Relaxed crystal structures

Ho2Mn2O7 (Fd-3m), relaxed in r2SCAN+U:
{"group": "Fd-3m", "origin": 2, "cell": {"a": 9.876}, "sites": [["Ho", "16c", 0, 0, 0], ["Mn", "16d", 0.5, 0.5, 0.5], ["O", "8a", 0.125, 0.125, 0.125], ["O", "48f", 0.4208, 0.125, 0.125]]}

YMn3Al4O12 (Im-3), relaxed in r2SCAN+U:
{"group": "Im-3", "cell": {"a": 7.174}, "sites": [["Y", "2a", 0, 0, 0], ["Mn", "6b", 0, 0.5, 0.5], ["Al", "8c", 0.25, 0.25, 0.25], ["O", "24g", 0, 0.181, 0.3021]]}

SrLaMnSbO6 (Pc), relaxed in r2SCAN+U:
{"group": "Pc", "cell": {"a": 5.692, "b": 5.775, "c": 9.881, "beta": 125.2}, "sites": [["Sr", "2a", 0, 0.2154, 0], ["La", "2a", 0.4805, 0.295, 0.4988], ["Mn", "2a", 0.2421, 0.2454, 0.7503], ["Sb", "2a", 0.743, 0.2477, 0.2506], ["O", "2a", 0.0711, 0.054, 0.296], ["O", "2a", 0.4305, 0.4549, 0.212], ["O", "2a", 0.5061, 0.035, 0.7034], ["O", "2a", 0.5781, 0.2781, 0.0113], ["O", "2a", 0.8904, 0.2282, 0.4892], ["O", "2a", 0.9936, 0.4789, 0.7959]]}
